Relaxed surfaces of ReO9Ca9 (P4/nmm)

Miller indices refer to the conventional cell with roughly a = 3.3 Å, c = 46.1 Å. A slab's termination, or an adsorbate's site, needn't be the most stable one. Unless it was free, the lattice is the bulk crystal's, which may come from another functional.

A (001) slab with Ca18O18 beyond the crystal's formula (36 Ca, 36 O and 2 Re atoms), relaxed in PBEsol:
74
Lattice="3.3391 0 0 0 3.3391 0 0 0 101.8579" pbc="T T F"
Ca 0.835 0.835 7.564
O 2.504 2.504 7.587
O 0.835 0.835 9.915
Ca 2.504 2.504 9.926
Ca 0.835 0.835 12.322
O 2.504 2.504 12.326
O 0.835 0.835 14.717
Ca 2.504 2.504 14.718
Ca 0.835 0.835 17.113
O 2.504 2.504 17.114
O 0.835 0.835 19.509
Ca 2.504 2.504 19.509
Ca 0.835 0.835 21.904
O 2.504 2.504 21.904
O 0.835 0.835 24.3
Ca 2.504 2.504 24.299
Ca 0.835 0.835 26.695
O 2.504 2.504 26.695
O 0.835 0.835 29.09
Ca 2.504 2.504 29.09
Ca 0.835 0.835 31.485
O 2.504 2.504 31.485
O 0.835 0.835 33.88
Ca 2.504 2.504 33.88
Ca 0.835 0.835 36.275
O 2.504 2.504 36.275
O 0.835 0.835 38.67
Ca 2.504 2.504 38.67
Ca 0.835 0.835 41.065
O 2.504 2.504 41.065
O 0.835 0.835 43.46
Ca 2.504 2.504 43.46
Ca 0.835 0.835 45.847
O 2.504 2.504 45.85
O 0.835 0.835 48.214
Ca 2.504 2.504 48.265
Re 0.835 0.835 50.333
Re 2.504 2.504 51.525
Ca 0.835 0.835 53.593
O 2.504 2.504 53.643
O 0.835 0.835 56.008
Ca 2.504 2.504 56.011
Ca 0.835 0.835 58.398
O 2.504 2.504 58.398
O 0.835 0.835 60.793
Ca 2.504 2.504 60.793
Ca 0.835 0.835 63.188
O 2.504 2.504 63.188
O 0.835 0.835 65.583
Ca 2.504 2.504 65.583
Ca 0.835 0.835 67.978
O 2.504 2.504 67.978
O 0.835 0.835 70.373
Ca 2.504 2.504 70.373
Ca 0.835 0.835 72.768
O 2.504 2.504 72.768
O 0.835 0.835 75.163
Ca 2.504 2.504 75.163
Ca 0.835 0.835 77.559
O 2.504 2.504 77.558
O 0.835 0.835 79.954
Ca 2.504 2.504 79.954
Ca 0.835 0.835 82.349
O 2.504 2.504 82.349
O 0.835 0.835 84.744
Ca 2.504 2.504 84.745
Ca 0.835 0.835 87.14
O 2.504 2.504 87.141
O 0.835 0.835 89.532
Ca 2.504 2.504 89.536
Ca 0.835 0.835 91.932
O 2.504 2.504 91.943
O 0.835 0.835 94.271
Ca 2.504 2.504 94.294

A (001) slab with Ca16O16 beyond the crystal's formula (34 Ca, 34 O and 2 Re atoms), relaxed in PBEsol:
70
Lattice="3.3391 0 0 0 3.3391 0 0 0 97.0263" pbc="T T F"
O 0.835 0.835 7.582
Ca 2.504 2.504 7.561
Ca 0.835 0.835 9.922
O 2.504 2.504 9.911
O 0.835 0.835 12.32
Ca 2.504 2.504 12.317
Ca 0.835 0.835 14.712
O 2.504 2.504 14.711
O 0.835 0.835 17.106
Ca 2.504 2.504 17.106
Ca 0.835 0.835 19.5
O 2.504 2.504 19.5
O 0.835 0.835 21.895
Ca 2.504 2.504 21.895
Ca 0.835 0.835 24.289
O 2.504 2.504 24.29
O 0.835 0.835 26.684
Ca 2.504 2.504 26.684
Ca 0.835 0.835 29.078
O 2.504 2.504 29.079
O 0.835 0.835 31.473
Ca 2.504 2.504 31.473
Ca 0.835 0.835 33.867
O 2.504 2.504 33.867
O 0.835 0.835 36.261
Ca 2.504 2.504 36.261
Ca 0.835 0.835 38.655
O 2.504 2.504 38.655
O 0.835 0.835 41.048
Ca 2.504 2.504 41.049
Ca 0.835 0.835 43.435
O 2.504 2.504 43.438
O 0.835 0.835 45.8
Ca 2.504 2.504 45.851
Re 0.835 0.835 47.917
Re 2.504 2.504 49.109
Ca 0.835 0.835 51.175
O 2.504 2.504 51.227
O 0.835 0.835 53.588
Ca 2.504 2.504 53.592
Ca 0.835 0.835 55.977
O 2.504 2.504 55.978
O 0.835 0.835 58.372
Ca 2.504 2.504 58.371
Ca 0.835 0.835 60.765
O 2.504 2.504 60.765
O 0.835 0.835 63.159
Ca 2.504 2.504 63.159
Ca 0.835 0.835 65.554
O 2.504 2.504 65.553
O 0.835 0.835 67.948
Ca 2.504 2.504 67.948
Ca 0.835 0.835 70.342
O 2.504 2.504 70.342
O 0.835 0.835 72.737
Ca 2.504 2.504 72.737
Ca 0.835 0.835 75.132
O 2.504 2.504 75.131
O 0.835 0.835 77.526
Ca 2.504 2.504 77.526
Ca 0.835 0.835 79.921
O 2.504 2.504 79.92
O 0.835 0.835 82.315
Ca 2.504 2.504 82.315
Ca 0.835 0.835 84.709
O 2.504 2.504 84.706
O 0.835 0.835 87.116
Ca 2.504 2.504 87.104
O 2.504 2.504 89.444
Ca 0.835 0.835 89.466

A (001) slab with Ca14O14 beyond the crystal's formula (32 Ca, 32 O and 2 Re atoms), relaxed in PBEsol:
66
Lattice="3.3391 0 0 0 3.3391 0 0 0 92.246" pbc="T T F"
Ca 0.835 0.835 7.546
O 2.504 2.504 7.57
O 0.835 0.835 9.899
Ca 2.504 2.504 9.909
Ca 0.835 0.835 12.305
O 2.504 2.504 12.31
O 0.835 0.835 14.701
Ca 2.504 2.504 14.701
Ca 0.835 0.835 17.096
O 2.504 2.504 17.097
O 0.835 0.835 19.492
Ca 2.504 2.504 19.491
Ca 0.835 0.835 21.886
O 2.504 2.504 21.887
O 0.835 0.835 24.283
Ca 2.504 2.504 24.282
Ca 0.835 0.835 26.677
O 2.504 2.504 26.678
O 0.835 0.835 29.073
Ca 2.504 2.504 29.072
Ca 0.835 0.835 31.467
O 2.504 2.504 31.468
O 0.835 0.835 33.863
Ca 2.504 2.504 33.862
Ca 0.835 0.835 36.257
O 2.504 2.504 36.258
O 0.835 0.835 38.654
Ca 2.504 2.504 38.653
Ca 0.835 0.835 41.04
O 2.504 2.504 41.044
O 0.835 0.835 43.409
Ca 2.504 2.504 43.459
Re 0.835 0.835 45.527
Re 2.504 2.504 46.719
Ca 0.835 0.835 48.787
O 2.504 2.504 48.837
O 0.835 0.835 51.202
Ca 2.504 2.504 51.206
Ca 0.835 0.835 53.593
O 2.504 2.504 53.592
O 0.835 0.835 55.988
Ca 2.504 2.504 55.989
Ca 0.835 0.835 58.384
O 2.504 2.504 58.383
O 0.835 0.835 60.778
Ca 2.504 2.504 60.779
Ca 0.835 0.835 63.174
O 2.504 2.504 63.173
O 0.835 0.835 65.568
Ca 2.504 2.504 65.569
Ca 0.835 0.835 67.964
O 2.504 2.504 67.963
O 0.835 0.835 70.358
Ca 2.504 2.504 70.36
Ca 0.835 0.835 72.755
O 2.504 2.504 72.754
O 0.835 0.835 75.149
Ca 2.504 2.504 75.15
Ca 0.835 0.835 77.545
O 2.504 2.504 77.545
O 0.835 0.835 79.936
Ca 2.504 2.504 79.941
Ca 0.835 0.835 82.337
O 2.504 2.504 82.347
O 0.835 0.835 84.676
Ca 2.504 2.504 84.7

A (001) slab (18 Ca, 18 O and 2 Re atoms), relaxed in PBEsol:
38
Lattice="3.3391 0 0 0 3.3391 0 0 0 58.7082" pbc="T T F"
Ca 2.504 2.504 7.544
O 0.835 0.835 7.567
Ca 0.835 0.835 9.906
O 2.504 2.504 9.896
O 0.835 0.835 12.306
Ca 2.504 2.504 12.302
Ca 0.835 0.835 14.698
O 2.504 2.504 14.698
O 0.835 0.835 17.093
Ca 2.504 2.504 17.092
Ca 0.835 0.835 19.487
O 2.504 2.504 19.488
O 0.835 0.835 21.883
Ca 2.504 2.504 21.882
Ca 0.835 0.835 24.269
O 2.504 2.504 24.274
O 0.835 0.835 26.639
Ca 2.504 2.504 26.688
Re 0.835 0.835 28.758
Re 2.504 2.504 29.95
Ca 0.835 0.835 32.02
O 2.504 2.504 32.069
O 0.835 0.835 34.435
Ca 2.504 2.504 34.439
Ca 0.835 0.835 36.826
O 2.504 2.504 36.825
O 0.835 0.835 39.22
Ca 2.504 2.504 39.221
Ca 0.835 0.835 41.616
O 2.504 2.504 41.615
O 0.835 0.835 44.011
Ca 2.504 2.504 44.011
Ca 0.835 0.835 46.406
O 2.504 2.504 46.402
O 0.835 0.835 48.813
Ca 2.504 2.504 48.802
O 2.504 2.504 51.141
Ca 0.835 0.835 51.165

A (001) slab with Ca12O12 beyond the crystal's formula (30 Ca, 30 O and 2 Re atoms), relaxed in PBEsol:
62
Lattice="3.3391 0 0 0 3.3391 0 0 0 87.4541" pbc="T T F"
Ca 2.504 2.504 7.542
O 0.835 0.835 7.564
Ca 0.835 0.835 9.905
O 2.504 2.504 9.895
O 0.835 0.835 12.304
Ca 2.504 2.504 12.3
Ca 0.835 0.835 14.696
O 2.504 2.504 14.697
O 0.835 0.835 17.092
Ca 2.504 2.504 17.092
Ca 0.835 0.835 19.487
O 2.504 2.504 19.488
O 0.835 0.835 21.883
Ca 2.504 2.504 21.883
Ca 0.835 0.835 24.278
O 2.504 2.504 24.279
O 0.835 0.835 26.675
Ca 2.504 2.504 26.674
Ca 0.835 0.835 29.07
O 2.504 2.504 29.071
O 0.835 0.835 31.466
Ca 2.504 2.504 31.465
Ca 0.835 0.835 33.861
O 2.504 2.504 33.861
O 0.835 0.835 36.257
Ca 2.504 2.504 36.256
Ca 0.835 0.835 38.643
O 2.504 2.504 38.647
O 0.835 0.835 41.012
Ca 2.504 2.504 41.062
Re 0.835 0.835 43.131
Re 2.504 2.504 44.324
Ca 0.835 0.835 46.392
O 2.504 2.504 46.442
O 0.835 0.835 48.807
Ca 2.504 2.504 48.811
Ca 0.835 0.835 51.198
O 2.504 2.504 51.197
O 0.835 0.835 53.593
Ca 2.504 2.504 53.593
Ca 0.835 0.835 55.989
O 2.504 2.504 55.988
O 0.835 0.835 58.384
Ca 2.504 2.504 58.384
Ca 0.835 0.835 60.78
O 2.504 2.504 60.78
O 0.835 0.835 63.175
Ca 2.504 2.504 63.176
Ca 0.835 0.835 65.571
O 2.504 2.504 65.571
O 0.835 0.835 67.966
Ca 2.504 2.504 67.967
Ca 0.835 0.835 70.362
O 2.504 2.504 70.362
O 0.835 0.835 72.757
Ca 2.504 2.504 72.758
Ca 0.835 0.835 75.154
O 2.504 2.504 75.15
Ca 2.504 2.504 77.549
O 0.835 0.835 77.559
Ca 0.835 0.835 79.912
O 2.504 2.504 79.89

A (001) slab with Ca24O22 beyond the crystal's formula (60 Ca, 58 O and 4 Re atoms), relaxed in PBEsol:
122
Lattice="3.3391 0 0 0 6.6783 0 0 0 87.4541" pbc="T T F"
Ca 2.504 2.596 7.448
Ca 2.504 5.754 7.447
O 0.835 4.172 7.563
Ca 0.835 0.835 9.939
O 2.504 2.508 9.86
Ca 0.835 4.174 9.913
O 2.504 5.84 9.859
O 0.835 0.835 12.286
Ca 2.504 2.51 12.312
O 0.835 4.174 12.297
Ca 2.504 5.839 12.312
Ca 0.835 0.835 14.707
O 2.504 2.504 14.683
Ca 0.835 4.174 14.709
O 2.504 5.844 14.683
O 0.835 0.835 17.081
Ca 2.504 2.505 17.102
O 0.835 4.174 17.082
Ca 2.504 5.844 17.102
Ca 0.835 0.835 19.497
O 2.504 2.505 19.477
Ca 0.835 4.174 19.497
O 2.504 5.844 19.477
O 0.835 0.835 21.874
Ca 2.504 2.505 21.893
O 0.835 4.174 21.874
Ca 2.504 5.844 21.893
Ca 0.835 0.835 24.288
O 2.504 2.505 24.269
Ca 0.835 4.174 24.288
O 2.504 5.844 24.269
O 0.835 0.835 26.665
Ca 2.504 2.505 26.684
O 0.835 4.174 26.665
Ca 2.504 5.844 26.684
Ca 0.835 0.835 29.079
O 2.504 2.505 29.06
Ca 0.835 4.174 29.079
O 2.504 5.844 29.06
O 0.835 0.835 31.456
Ca 2.504 2.505 31.475
O 0.835 4.174 31.456
Ca 2.504 5.844 31.475
Ca 0.835 0.835 33.87
O 2.504 2.505 33.851
Ca 0.835 4.174 33.87
O 2.504 5.844 33.851
O 0.835 0.835 36.247
O 0.835 4.174 36.247
Ca 2.504 2.504 36.266
Ca 2.504 5.844 36.266
O 2.504 2.504 38.637
O 2.504 5.844 38.637
Ca 0.835 0.835 38.653
Ca 0.835 4.174 38.653
O 0.835 0.835 41.006
O 0.835 4.174 41.006
Ca 2.504 2.504 41.07
Ca 2.504 5.844 41.07
Re 0.835 0.835 43.129
Re 0.835 4.174 43.129
Re 2.504 2.504 44.325
Re 2.504 5.844 44.325
Ca 0.835 0.835 46.384
O 2.504 2.504 46.448
Ca 0.835 4.174 46.384
O 2.504 5.843 46.449
O 0.835 0.835 48.817
Ca 2.504 2.504 48.801
O 0.835 4.174 48.817
Ca 2.504 5.843 48.801
Ca 0.835 0.835 51.188
O 2.504 2.504 51.207
Ca 0.835 4.174 51.188
O 2.504 5.843 51.207
O 0.835 0.835 53.603
Ca 2.504 2.504 53.584
O 0.835 4.174 53.603
Ca 2.504 5.843 53.584
Ca 0.835 0.835 55.979
O 2.504 2.504 55.999
Ca 0.835 4.174 55.979
O 2.504 5.843 55.999
O 0.835 0.835 58.394
Ca 2.504 2.504 58.375
O 0.835 4.174 58.394
Ca 2.504 5.843 58.375
Ca 0.835 0.835 60.771
O 2.504 2.504 60.789
Ca 0.835 4.174 60.771
O 2.504 5.843 60.789
O 0.835 0.835 63.185
Ca 2.504 2.504 63.166
O 0.835 4.174 63.185
Ca 2.504 5.843 63.166
Ca 0.835 0.835 65.561
O 2.504 2.504 65.58
Ca 0.835 4.174 65.561
O 2.504 5.843 65.581
O 0.835 0.834 67.977
Ca 2.504 2.504 67.957
O 0.835 4.174 67.977
Ca 2.504 5.843 67.957
Ca 0.835 0.834 70.352
O 2.504 2.504 70.372
Ca 0.835 4.174 70.352
O 2.504 5.843 70.373
Ca 2.504 2.504 72.745
Ca 2.504 5.843 72.747
O 0.835 0.834 72.771
O 0.835 4.174 72.771
Ca 0.835 0.839 75.142
Ca 0.835 4.169 75.142
O 2.504 2.504 75.157
O 2.504 5.843 75.168
Ca 2.504 2.504 77.541
Ca 2.504 5.843 77.515
O 0.835 0.838 77.595
O 0.835 4.17 77.594
O 2.504 2.506 79.891
Ca 0.835 0.925 80.007
Ca 0.835 4.082 80.006
